Relaxed surfaces of PdAl (Pm-3m)

Miller indices refer to the conventional cell with roughly a = 3.0 Å. A slab's termination, or an adsorbate's site, needn't be the most stable one. Unless it was free, the lattice is the bulk crystal's, which may come from another functional.

A (110) slab with CO added as an adsorbate (16 Al, 1 C, 1 O and 16 Pd atoms), relaxed in RPBE with the first 16 atoms held:
34
Lattice="6.1965 4.3816 0 -6.1965 4.3816 0 0 0 20.8524" pbc="T T F"
Al -4.647 4.382 5.879
Al -1.549 4.382 5.879
Al 1.549 4.382 5.879
Al 4.647 4.382 5.879
Pd -3.098 2.191 5.965
Pd 0 2.191 5.965
Pd 3.098 2.191 5.965
Pd 0 6.572 5.965
Al -1.549 2.191 8.016
Al 1.549 2.191 8.016
Al -1.549 6.572 8.016
Al 1.549 6.572 8.016
Pd 0 0 8.166
Pd -3.098 4.382 8.166
Pd 0 4.382 8.166
Pd 3.098 4.382 8.166
Pd -3.098 2.191 10.16
Pd 0 2.154 10.243
Pd 3.098 2.191 10.16
Pd 0 6.608 10.244
Al -1.539 4.381 10.321
Al 1.539 4.381 10.321
Al -4.678 4.381 10.383
Al 4.678 4.381 10.383
Al -1.584 2.222 12.448
Al 1.584 2.222 12.448
Pd -3.088 4.381 12.376
Pd 0 4.381 12.389
Pd 3.088 4.381 12.376
Al -1.585 6.54 12.448
Al 1.585 6.54 12.448
Pd 0 8.761 12.739
C 0 8.761 14.707
O 0 8.759 15.859

A (110) slab with CO added as an adsorbate (16 Al, 1 C, 1 O and 16 Pd atoms), relaxed in RPBE with the first 16 atoms held:
34
Lattice="6.1965 4.3816 0 -6.1965 4.3816 0 0 0 20.8524" pbc="T T F"
Al -4.647 4.382 5.879
Al -1.549 4.382 5.879
Al 1.549 4.382 5.879
Al 4.647 4.382 5.879
Pd -3.098 2.191 5.965
Pd 0 2.191 5.965
Pd 3.098 2.191 5.965
Pd 0 6.572 5.965
Al -1.549 2.191 8.016
Al 1.549 2.191 8.016
Al -1.549 6.572 8.016
Al 1.549 6.572 8.016
Pd 0 0 8.166
Pd -3.098 4.382 8.166
Pd 0 4.382 8.166
Pd 3.098 4.382 8.166
Pd -0.005 2.197 10.147
Pd -3.067 6.57 10.166
Pd 0.019 6.565 10.236
Al 1.544 4.349 10.33
Al -1.571 4.373 10.347
Al 4.651 4.384 10.308
Pd 3.051 6.579 10.272
Al -4.63 4.391 10.361
Al -1.501 2.155 12.418
Pd 3.117 4.342 12.355
Pd -0.029 4.352 12.395
Pd 6.171 4.379 12.369
Al 1.542 2.202 12.451
Pd -3.117 4.426 12.511
Al 1.524 6.471 12.497
Al -1.566 6.565 12.487
C -3.888 3.033 14.152
O -3.74 3.257 15.293

A (110) slab (16 Al and 16 Pd atoms), relaxed in RPBE with the first 16 atoms held:
32
Lattice="6.1965 4.3816 0 -6.1965 4.3816 0 0 0 20.8524" pbc="T T F"
Al -4.647 4.382 5.879
Al -1.549 4.382 5.879
Al 1.549 4.382 5.879
Al 4.647 4.382 5.879
Pd -3.098 2.191 5.965
Pd 0 2.191 5.965
Pd 3.098 2.191 5.965
Pd 0 6.572 5.965
Al -1.549 2.191 8.016
Al 1.549 2.191 8.016
Al -1.549 6.572 8.016
Al 1.549 6.572 8.016
Pd 0 0 8.166
Pd -3.098 4.382 8.166
Pd 0 4.382 8.166
Pd 3.098 4.382 8.166
Pd -3.098 2.191 10.188
Pd 0 2.19 10.187
Pd 3.098 2.191 10.188
Pd 0 6.572 10.188
Al -4.647 4.381 10.348
Al -1.549 4.381 10.349
Al 1.549 4.381 10.349
Al 4.647 4.381 10.348
Pd -3.099 4.381 12.404
Pd 0 4.381 12.404
Pd 3.099 4.381 12.404
Pd 0 8.761 12.401
Al -1.549 2.19 12.482
Al 1.549 2.19 12.482
Al -1.549 6.572 12.482
Al 1.549 6.572 12.482
